Relaxed structures from a DFT study of interstitial Fe at the perfect 60° dislocation in Si (Fd-3m)

They can include metastable forms and reference structures, such as a clean host or a free molecule. Learned potentials proposed many of the starting structures, and made any amorphous part.

The defect in the dipole's cell (FeSi576), relaxed in r2SCAN:
577
Lattice="18.2425 -18.9558 -1.0481 21.6862 18.9558 0.6063 0 0 15.3992" pbc="T T T"
Si 23.844 -0.404 -0.207
Si 25.993 0.438 -0.226
Si 17.617 -2.755 -0.07
Si 19.853 -16.193 0.038
Si 22.131 -15.4 0.039
Si 20.039 -6.714 0.048
Si 22.246 -5.922 0.04
Si 15.469 -3.592 0.005
Si 22.082 -3.557 -0.049
Si 24.286 -2.746 -0.037
Si 15.553 -15.36 0.103
Si 22.285 -13.031 0.081
Si 24.554 -12.27 0.112
Si 17.87 -12.22 0.105
Si 17.897 -9.869 0.117
Si 24.588 -9.876 0.103
Si 20.104 -9.074 0.085
Si 26.816 -6.653 0.097
Si 15.633 -5.945 0.09
Si 29.059 -5.751 0.146
Si 29.017 -3.305 0.067
Si 11.291 -3.181 0.146
Si 31.308 -2.276 0.107
Si 15.67 -13.028 0.163
Si 13.537 -9.147 0.19
Si 26.84 -9.074 0.152
Si 13.493 -6.829 0.153
Si 10.89 -0.931 0.332
Si 11.34 -9.88 0.359
Si 9.122 -6.148 0.489
Si 6.91 -6.801 0.608
Si 9.136 -3.861 0.593
Si 38.86 -0.422 0.58
Si 34.699 0.549 0.636
Si 32.407 0.179 0.695
Si 4.986 -2.755 0.765
Si 35.029 2.863 0.778
Si 29.463 0.671 0.938
Si 30.856 3.796 0.923
Si 33.032 6.771 0.909
Si 5.439 -0.418 0.982
Si 7.711 0.309 1.045
Si 1.193 0.417 1.008
Si 30.834 6.087 1.015
Si 8.407 2.619 1.137
Si 28.603 9.846 1.143
Si 28.767 2.908 1.193
Si 10.846 3.295 1.337
Si 10.844 5.75 1.288
Si 13.094 6.647 1.345
Si 26.481 6.743 1.278
Si 13.08 9.075 1.297
Si 26.417 9.077 1.278
Si 15.354 12.322 1.341
Si 24.299 13.059 1.347
Si 24.484 3.568 1.432
Si 17.674 5.93 1.413
Si 24.314 5.92 1.367
Si 19.888 6.721 1.41
Si 19.831 9.087 1.387
Si 15.325 9.91 1.353
Si 22.047 9.879 1.365
Si 22.088 12.24 1.393
Si 17.638 13.063 1.401
Si 24.452 15.413 1.426
Si 15.623 2.734 1.479
Si 22.325 2.748 1.505
Si 17.83 3.561 1.493
Si 17.792 15.438 1.453
Si 20.103 16.204 1.481
Si 27.388 -0.275 1.622
Si 16.109 0.396 1.649
Si 13.971 -0.452 1.669
Si 20.538 -0.406 1.703
Si 22.72 0.403 1.696
Si 18.744 -3.561 1.872
Si 25.527 -3.499 1.914
Si 14.367 -2.803 1.924
Si 20.925 -2.755 1.854
Si 16.551 -16.215 2.008
Si 18.785 -15.389 1.973
Si 18.943 -13.028 2.02
Si 21.179 -12.232 2.007
Si 21.22 -9.865 2.009
Si 16.798 -9.085 2.048
Si 23.455 -9.076 2.018
Si 16.732 -6.734 2.017
Si 23.41 -6.697 1.974
Si 18.914 -5.92 1.965
Si 25.642 -5.881 2.002
Si 27.764 -2.614 1.952
Si 14.593 -12.24 2.098
Si 14.615 -9.907 2.113
Si 27.975 -9.905 2.096
Si 30.215 -6.575 2.095
Si 12.427 -6.189 2.13
Si 12.357 -3.906 2.051
Si 32.542 -3.242 2.123
Si 32.471 -5.714 2.162
Si 10.234 -9.167 2.319
Si 34.951 -2.685 2.332
Si 10.223 -6.867 2.375
Si 35.576 -0.393 2.54
Si 37.832 0.4 2.515
Si 5.863 -5.979 2.557
Si 8.117 -2.956 2.553
Si 31.24 0.753 2.584
Si 5.932 -3.65 2.658
Si 33.99 3.65 2.735
Si 10.843 -0.897 2.777
Si 34.074 5.974 2.813
Si 2.214 -0.403 2.933
Si 31.779 3.004 2.867
Si 8.565 -0.674 2.964
Si 4.497 0.401 2.958
Si 4.971 2.741 3.011
Si 29.737 6.798 2.981
Si 29.701 9.105 3.04
Si 7.313 3.468 3.066
Si 7.429 5.862 3.094
Si 27.724 3.593 3.216
Si 27.596 5.945 3.172
Si 9.715 6.612 3.188
Si 11.961 9.935 3.197
Si 25.322 9.903 3.195
Si 25.345 12.237 3.249
Si 12.152 2.631 3.314
Si 14.286 5.89 3.289
Si 21.013 5.924 3.337
Si 16.515 6.719 3.322
Si 23.204 6.72 3.29
Si 16.469 9.107 3.283
Si 23.14 9.076 3.279
Si 18.711 9.886 3.307
Si 18.752 12.259 3.323
Si 21.002 13.038 3.328
Si 18.997 2.761 3.435
Si 25.595 2.771 3.364
Si 14.397 3.505 3.368
Si 21.185 3.564 3.41
Si 21.174 15.398 3.397
Si 23.427 16.22 3.379
Si 12.686 0.311 3.497
Si 17.219 -0.414 3.614
Si 23.981 -0.388 3.613
Si 19.383 0.411 3.596
Si 26.183 0.469 3.56
Si 15.479 -3.593 3.85
Si 22.098 -3.547 3.796
Si 17.624 -2.758 3.786
Si 24.314 -2.739 3.806
Si 19.842 -16.193 3.887
Si 15.495 -15.413 3.942
Si 22.121 -15.392 3.887
Si 22.282 -13.025 3.929
Si 20.102 -9.078 3.932
Si 20.044 -6.713 3.893
Si 26.832 -6.64 3.949
Si 15.634 -5.947 3.945
Si 22.255 -5.915 3.885
Si 29.069 -3.294 3.941
Si 11.213 -2.998 3.86
Si 15.646 -13.061 4.001
Si 24.553 -12.261 3.959
Si 17.854 -12.241 3.954
Si 17.891 -9.881 3.965
Si 24.593 -9.868 3.95
Si 26.847 -9.066 4.002
Si 29.082 -5.743 4.003
Si 13.545 -9.17 4.07
Si 13.508 -6.862 4.059
Si 11.34 -9.888 4.217
Si 31.496 -2.597 4.165
Si 9.13 -6.102 4.327
Si 9.129 -3.803 4.416
Si 38.831 -0.422 4.427
Si 32.156 -0.304 4.42
Si 34.464 0.439 4.422
Si 6.92 -6.777 4.451
Si 5.009 -2.76 4.633
Si 34.956 2.764 4.621
Si 33.027 6.763 4.77
Si 5.545 -0.434 4.878
Si 1.156 0.42 4.853
Si 30.817 3.827 4.853
Si 30.812 6.114 4.9
Si 7.887 0.287 4.984
Si 8.443 2.626 4.997
Si 28.607 9.866 4.99
Si 10.852 5.759 5.139
Si 26.456 6.805 5.06
Si 13.084 9.087 5.14
Si 26.407 9.125 5.091
Si 28.726 2.965 5.247
Si 10.864 3.306 5.194
Si 24.313 5.928 5.206
Si 13.1 6.656 5.192
Si 19.828 9.092 5.234
Si 15.325 9.929 5.181
Si 22.048 9.88 5.212
Si 22.087 12.242 5.244
Si 15.353 12.348 5.159
Si 17.643 13.055 5.25
Si 24.304 13.051 5.201
Si 15.613 2.735 5.323
Si 22.317 2.755 5.342
Si 17.826 3.558 5.337
Si 24.474 3.573 5.279
Si 17.671 5.93 5.258
Si 19.886 6.723 5.257
Si 17.797 15.421 5.303
Si 24.463 15.408 5.287
Si 20.097 16.201 5.33
Si 13.839 -0.496 5.49
Si 20.565 -0.403 5.518
Si 16.003 0.386 5.479
Si 22.741 0.412 5.485
Si 27.25 -0.324 5.61
Si 18.75 -3.563 5.721
Si 20.93 -2.753 5.696
Si 18.768 -15.398 5.821
Si 23.406 -6.702 5.823
Si 18.922 -5.922 5.813
Si 12.284 -3.734 5.814
Si 25.524 -3.507 5.765
Si 14.369 -2.804 5.761
Si 27.77 -2.639 5.817
Si 16.527 -16.224 5.851
Si 18.934 -13.037 5.87
Si 14.603 -12.264 5.948
Si 21.173 -12.238 5.856
Si 21.216 -9.869 5.858
Si 27.972 -9.912 5.946
Si 16.801 -9.087 5.896
Si 23.452 -9.082 5.867
Si 16.74 -6.733 5.865
Si 12.38 -6.058 5.947
Si 25.639 -5.888 5.853
Si 14.631 -9.94 5.971
Si 30.215 -6.603 5.957
Si 32.502 -5.853 6.069
Si 32.623 -3.47 6.09
Si 10.238 -9.141 6.164
Si 10.215 -6.839 6.217
Si 34.967 -2.736 6.202
Si 35.474 -0.407 6.342
Si 37.763 0.396 6.346
Si 5.881 -5.979 6.415
Si 8.18 -2.956 6.426
Si 31.38 0.665 6.373
Si 29.087 0.884 6.352
Si 5.979 -3.645 6.522
Si 34.011 3.642 6.582
Si 31.827 2.949 6.709
Si 34.083 5.966 6.662
Si 2.178 -0.402 6.761
Si 4.447 0.411 6.765
Si 4.965 2.744 6.849
Si 8.771 -0.732 6.922
Si 7.309 3.48 6.904
Si 7.424 5.867 6.936
Si 29.716 6.842 6.852
Si 29.703 9.142 6.899
Si 27.571 3.893 7.039
Si 27.503 6.172 7.016
Si 9.711 6.61 7.036
Si 11.958 9.917 7.049
Si 14.285 5.883 7.137
Si 23.207 6.727 7.136
Si 16.463 9.113 7.124
Si 23.142 9.081 7.127
Si 25.332 9.891 7.052
Si 25.36 12.23 7.102
Si 12.157 2.6 7.172
Si 25.563 2.786 7.219
Si 14.397 3.495 7.219
Si 21.016 5.925 7.183
Si 16.512 6.722 7.165
Si 18.708 9.885 7.16
Si 18.745 12.257 7.18
Si 20.994 13.036 7.18
Si 23.405 16.217 7.224
Si 18.994 2.761 7.28
Si 21.182 3.563 7.257
Si 21.155 15.397 7.25
Si 17.216 -0.41 7.421
Si 12.751 0.284 7.42
Si 19.392 0.411 7.412
Si 25.953 0.431 7.441
Si 23.809 -0.4 7.469
Si 22.083 -3.558 7.641
Si 17.616 -2.753 7.625
Si 24.287 -2.739 7.647
Si 19.839 -16.2 7.732
Si 22.122 -15.404 7.734
Si 20.036 -6.72 7.743
Si 22.244 -5.924 7.733
Si 15.468 -3.59 7.702
Si 15.493 -15.424 7.799
Si 22.28 -13.035 7.777
Si 24.551 -12.272 7.81
Si 17.848 -12.245 7.804
Si 17.887 -9.886 7.814
Si 24.588 -9.878 7.8
Si 20.096 -9.083 7.782
Si 26.823 -6.654 7.8
Si 15.634 -5.943 7.788
Si 29.058 -3.314 7.803
Si 11.293 -3.179 7.848
Si 15.643 -13.073 7.859
Si 13.539 -9.143 7.888
Si 26.842 -9.078 7.852
Si 13.494 -6.826 7.852
Si 29.073 -5.765 7.859
Si 31.492 -2.644 8.01
Si 10.894 -0.929 8.034
Si 11.342 -9.875 8.06
Si 9.122 -6.143 8.193
Si 6.912 -6.8 8.318
Si 9.138 -3.857 8.294
Si 32.179 -0.354 8.292
Si 38.793 -0.416 8.268
Si 34.46 0.417 8.293
Si 4.985 -2.759 8.462
Si 34.959 2.744 8.471
Si 33.033 6.777 8.608
Si 5.444 -0.422 8.68
Si 7.715 0.307 8.743
Si 1.151 0.412 8.706
Si 30.827 3.814 8.681
Si 30.828 6.106 8.737
Si 28.982 0.941 8.77
Si 8.409 2.616 8.834
Si 28.63 3.193 8.945
Si 28.602 9.847 8.863
Si 10.848 3.292 9.034
Si 10.844 5.745 8.984
Si 13.096 6.639 9.04
Si 26.432 6.827 8.989
Si 13.082 9.063 8.992
Si 26.393 9.138 8.985
Si 24.3 13.047 9.045
Si 24.448 3.583 9.132
Si 17.673 5.937 9.106
Si 24.293 5.936 9.068
Si 19.89 6.723 9.106
Si 19.829 9.089 9.084
Si 15.334 9.879 9.056
Si 22.047 9.879 9.061
Si 22.085 12.239 9.091
Si 15.368 12.274 9.058
Si 17.641 13.046 9.12
Si 24.45 15.403 9.123
Si 15.626 2.735 9.176
Si 22.296 2.756 9.202
Si 17.831 3.566 9.186
Si 17.789 15.42 9.193
Si 20.092 16.2 9.198
Si 16.117 0.397 9.345
Si 13.977 -0.451 9.367
Si 20.508 -0.408 9.388
Si 27.152 -0.306 9.401
Si 22.676 0.409 9.374
Si 20.918 -2.756 9.543
Si 18.738 -3.566 9.566
Si 25.497 -3.51 9.603
Si 14.37 -2.803 9.624
Si 16.534 -16.22 9.703
Si 18.773 -15.396 9.666
Si 18.935 -13.033 9.717
Si 21.172 -12.239 9.702
Si 21.212 -9.871 9.706
Si 16.79 -9.096 9.744
Si 23.447 -9.087 9.714
Si 16.727 -6.742 9.713
Si 23.395 -6.707 9.669
Si 18.909 -5.926 9.661
Si 25.624 -5.898 9.698
Si 27.729 -2.636 9.653
Si 14.577 -12.264 9.791
Si 14.606 -9.925 9.808
Si 27.962 -9.933 9.795
Si 30.194 -6.64 9.811
Si 12.43 -6.189 9.831
Si 12.36 -3.906 9.751
Si 32.48 -5.871 9.931
Si 10.236 -9.165 10.022
Si 32.546 -3.482 9.96
Si 30.985 0.674 10.04
Si 10.225 -6.865 10.077
Si 34.914 -2.734 10.088
Si 35.454 -0.405 10.211
Si 37.753 0.397 10.212
Si 5.861 -5.974 10.261
Si 8.119 -2.953 10.253
Si 5.934 -3.646 10.357
Si 33.964 3.592 10.419
Si 10.848 -0.897 10.478
Si 34.054 5.931 10.501
Si 2.204 -0.407 10.618
Si 4.49 0.398 10.648
Si 31.763 2.854 10.566
Si 8.57 -0.672 10.664
Si 4.965 2.736 10.704
Si 29.74 6.781 10.717
Si 7.308 3.459 10.761
Si 7.421 5.85 10.79
Si 29.709 9.094 10.76
Si 27.615 3.768 10.94
Si 27.541 6.076 10.894
Si 9.709 6.593 10.885
Si 11.951 9.891 10.897
Si 25.314 9.913 10.923
Si 12.154 2.629 11.013
Si 14.287 5.886 10.988
Si 21.006 5.925 11.041
Si 16.519 6.71 11.026
Si 23.194 6.727 10.998
Si 16.473 9.094 10.994
Si 23.134 9.082 10.983
Si 18.714 9.876 11.015
Si 18.757 12.248 11.037
Si 25.342 12.243 10.962
Si 21.005 13.033 11.032
Si 18.989 2.762 11.137
Si 25.545 2.799 11.071
Si 14.4 3.502 11.068
Si 21.174 3.565 11.118
Si 21.177 15.394 11.102
Si 23.429 16.212 11.08
Si 12.693 0.31 11.197
Si 17.218 -0.416 11.316
Si 23.855 -0.395 11.316
Si 19.381 0.412 11.3
Si 26.003 0.475 11.293
Si 15.48 -3.598 11.549
Si 22.078 -3.555 11.49
Si 17.625 -2.761 11.485
Si 24.283 -2.741 11.498
Si 19.838 -16.197 11.577
Si 22.115 -15.402 11.58
Si 15.572 -15.331 11.647
Si 22.271 -13.039 11.625
Si 24.566 -9.903 11.648
Si 20.106 -9.072 11.631
Si 20.039 -6.712 11.591
Si 26.764 -6.724 11.647
Si 15.632 -5.954 11.644
Si 22.246 -5.92 11.582
Si 28.902 -3.493 11.635
Si 11.216 -2.999 11.561
Si 15.673 -13.005 11.704
Si 24.538 -12.286 11.656
Si 17.876 -12.212 11.654
Si 17.898 -9.864 11.664
Si 26.812 -9.123 11.7
Si 28.989 -5.88 11.703
Si 13.541 -9.184 11.768
Si 13.507 -6.873 11.757
Si 31.214 -2.809 11.817
Si 11.338 -9.911 11.912
Si 9.131 -6.1 12.028
Si 30.739 -0.529 12.047
Si 9.13 -3.801 12.117
Si 38.822 -0.425 12.1
Si 6.921 -6.773 12.153
Si 34.725 0.654 12.193
Si 5.011 -2.755 12.331
Si 35.045 2.94 12.353
Si 1.15 0.419 12.534
Si 33.023 6.735 12.463
Si 5.544 -0.43 12.57
Si 30.869 3.69 12.585
Si 30.837 6.007 12.608
Si 7.885 0.287 12.681
Si 8.441 2.623 12.695
Si 28.606 9.871 12.695
Si 28.731 2.927 12.777
Si 10.849 5.75 12.84
Si 26.448 6.817 12.826
Si 13.081 9.067 12.847
Si 26.404 9.135 12.827
Si 10.862 3.3 12.893
Si 24.303 5.938 12.918
Si 13.098 6.642 12.894
Si 19.83 9.085 12.941
Si 15.33 9.889 12.912
Si 22.047 9.878 12.919
Si 22.09 12.24 12.947
Si 15.362 12.29 12.915
Si 24.305 13.052 12.912
Si 32.607 0.43 13.039
Si 15.612 2.733 13.027
Si 17.825 3.554 13.045
Si 24.454 3.585 12.996
Si 17.67 5.925 12.967
Si 19.886 6.717 12.966
Si 17.642 13.042 12.965
Si 17.801 15.413 13.03
Si 24.469 15.409 12.99
Si 20.1 16.195 13.037
Si 22.304 2.755 13.055
Si 13.841 -0.499 13.192
Si 20.546 -0.406 13.239
Si 16.006 0.383 13.185
Si 22.714 0.41 13.225
Si 27.095 -0.366 13.267
Si 18.746 -3.569 13.424
Si 20.926 -2.757 13.401
Si 29.115 0.682 13.365
Si 18.791 -15.392 13.522
Si 23.384 -6.718 13.525
Si 18.917 -5.929 13.515
Si 12.285 -3.74 13.514
Si 25.467 -3.538 13.462
Si 14.37 -2.808 13.461
Si 27.684 -2.678 13.508
Si 16.557 -16.203 13.556
Si 18.942 -13.03 13.57
Si 21.177 -12.24 13.557
Si 21.211 -9.873 13.559
Si 27.963 -9.922 13.647
Si 16.789 -9.099 13.598
Si 23.444 -9.095 13.567
Si 16.733 -6.742 13.566
Si 12.379 -6.066 13.646
Si 25.609 -5.916 13.552
Si 14.572 -12.295 13.654
Si 14.613 -9.962 13.672
Si 30.194 -6.621 13.658
Si 32.468 -5.801 13.764
Si 32.514 -3.377 13.768
Si 10.238 -9.155 13.858
Si 10.215 -6.85 13.914
Si 34.928 -2.685 13.883
Si 5.88 -5.97 14.114
Si 8.18 -2.954 14.126
Si 35.597 -0.383 14.083
Si 37.858 0.402 14.06
Si 5.978 -3.639 14.221
Si 33.89 3.567 14.305
Si 2.181 -0.397 14.447
Fe 31.027 0.256 14.443
Si 31.739 2.577 14.449
Si 34.038 5.908 14.367
Si 4.449 0.412 14.458
Si 4.963 2.744 14.547
Si 29.732 6.811 14.528
Si 8.767 -0.73 14.622
Si 7.307 3.477 14.603
Si 7.42 5.863 14.637
Si 29.705 9.117 14.585
Si 27.671 3.718 14.724
Si 27.558 6.034 14.711
Si 9.709 6.603 14.737
Si 14.282 5.88 14.843
Si 16.467 9.096 14.845
Si 23.143 9.08 14.834
Si 11.952 9.906 14.752
Si 25.333 9.891 14.778
Si 25.361 12.232 14.816
Si 12.154 2.598 14.874
Si 25.585 2.774 14.906
Si 14.394 3.493 14.923
Si 21.017 5.921 14.893
Si 16.512 6.71 14.879
Si 23.206 6.726 14.85
Si 18.709 9.878 14.864
Si 18.753 12.249 14.883
Si 20.999 13.033 14.881
Si 21.171 15.394 14.947
Si 23.414 16.222 14.922
Si 18.996 2.758 14.989
Si 21.184 3.559 14.972
Si 17.215 -0.412 15.132
Si 12.748 0.282 15.121
Si 19.391 0.408 15.133
